Relaxed surfaces of CuSb (P21/m)

Miller indices refer to the conventional cell with roughly a = 4.2 Å, b = 5.0 Å, c = 7.6 Å, beta = 93.8°. A slab's termination, or an adsorbate's site, needn't be the most stable one. Unless it was free, the lattice is the bulk crystal's, which may come from another functional.

A (001) slab (8 Cu and 8 Sb atoms), relaxed in r2SCAN:
16
Lattice="4.2538 0 0 0 5.0067 0 0 0 27.0849" pbc="T T F"
Sb 3.651 3.755 7.131
Sb 1.14 1.252 7.499
Cu 1.744 3.755 8.916
Cu 3.877 0.001 9.49
Cu 3.877 2.503 9.49
Cu 1.742 1.252 10.074
Sb 1.133 3.755 11.495
Sb 3.647 1.252 11.859
Sb 3.237 3.755 15.226
Sb 1.497 1.252 15.59
Cu 0.888 3.755 17.011
Cu 3.007 2.504 17.595
Cu 3.007 5.006 17.595
Cu 0.886 1.252 18.168
Sb 1.49 3.755 19.586
Sb 3.233 1.252 19.954

A (001) slab (4 Cu and 4 Sb atoms), relaxed in RPBE:
8
Lattice="4.2538 0 0 0 5.0067 0 0 0 19.1736" pbc="T T F"
Sb 3.744 3.755 7.146
Sb 1.899 1.252 7.566
Cu 1.576 3.755 8.921
Cu 3.713 0 9.587
Cu 3.713 2.503 9.587
Cu 1.595 1.252 10.253
Sb 1.273 3.755 11.608
Sb 3.681 1.252 12.028

A (001) slab with S added as an adsorbate (8 Cu, 1 S and 8 Sb atoms), relaxed in RPBE with the first 10 atoms held:
17
Lattice="4.2538 5.0067 0 -4.2538 5.0067 0 0 0 19.1736" pbc="T T F"
Sb -0.51 3.755 5.896
Sb -0.51 8.762 5.896
Sb -2.355 6.258 6.316
Sb 1.899 6.258 6.316
Cu -2.678 3.755 7.671
Cu 1.576 3.755 7.671
Cu -0.541 2.503 8.337
Cu -0.541 5.007 8.337
Cu 3.713 5.007 8.337
Cu -0.541 7.51 8.337
Cu -2.675 6.184 9.035
Cu 1.586 6.305 9.007
Sb 1.905 3.759 10.35
Sb -1.721 3.677 10.458
Sb -0.346 6.393 10.825
Sb -0.206 0.869 11.003
S -3.271 3.957 12.343

A (001) slab with S added as an adsorbate (8 Cu, 1 S and 8 Sb atoms), relaxed in RPBE with the first 10 atoms held:
17
Lattice="4.2538 5.0067 0 -4.2538 5.0067 0 0 0 19.1736" pbc="T T F"
Sb -0.51 3.755 5.896
Sb -0.51 8.762 5.896
Sb -2.355 6.258 6.316
Sb 1.899 6.258 6.316
Cu -2.678 3.755 7.671
Cu 1.576 3.755 7.671
Cu -0.541 2.503 8.337
Cu -0.541 5.007 8.337
Cu 3.713 5.007 8.337
Cu -0.541 7.51 8.337
Cu -2.681 6.194 9.02
Cu 1.573 6.321 9.02
Sb 1.848 3.751 10.341
Sb -1.736 3.755 10.432
Sb -0.299 0.957 10.916
Sb -0.301 6.55 10.913
S 0.884 8.765 12.273

A (001) slab with S added as an adsorbate (8 Cu, 1 S and 8 Sb atoms), relaxed in RPBE with the first 10 atoms held:
17
Lattice="4.2538 5.0067 0 -4.2538 5.0067 0 0 0 19.1736" pbc="T T F"
Sb -0.51 3.755 5.896
Sb -0.51 8.762 5.896
Sb -2.355 6.258 6.316
Sb 1.899 6.258 6.316
Cu -2.678 3.755 7.671
Cu 1.576 3.755 7.671
Cu -0.541 2.503 8.337
Cu -0.541 5.007 8.337
Cu 3.713 5.007 8.337
Cu -0.541 7.51 8.337
Cu -2.641 6.223 9.075
Cu 1.613 6.294 9.075
Sb 1.881 3.755 10.369
Sb 0.994 8.762 10.382
Sb -0.545 1.496 10.905
Sb -0.545 6.014 10.905
S -1.484 3.755 12.214

A (001) slab (8 Cu and 8 Sb atoms), relaxed in RPBE with the first 10 atoms held:
16
Lattice="4.2538 5.0067 0 -4.2538 5.0067 0 0 0 19.1736" pbc="T T F"
Sb -0.51 3.755 5.896
Sb -0.51 8.762 5.896
Sb -2.355 6.258 6.316
Sb 1.899 6.258 6.316
Cu -2.678 3.755 7.671
Cu 1.576 3.755 7.671
Cu -0.541 2.503 8.337
Cu -0.541 5.007 8.337
Cu 3.713 5.007 8.337
Cu -0.541 7.51 8.337
Cu -2.667 6.255 8.993
Cu 1.587 6.261 8.992
Sb -2.206 3.751 10.389
Sb 2.029 3.754 10.381
Sb -0.395 1.237 10.773
Sb -0.396 6.27 10.772
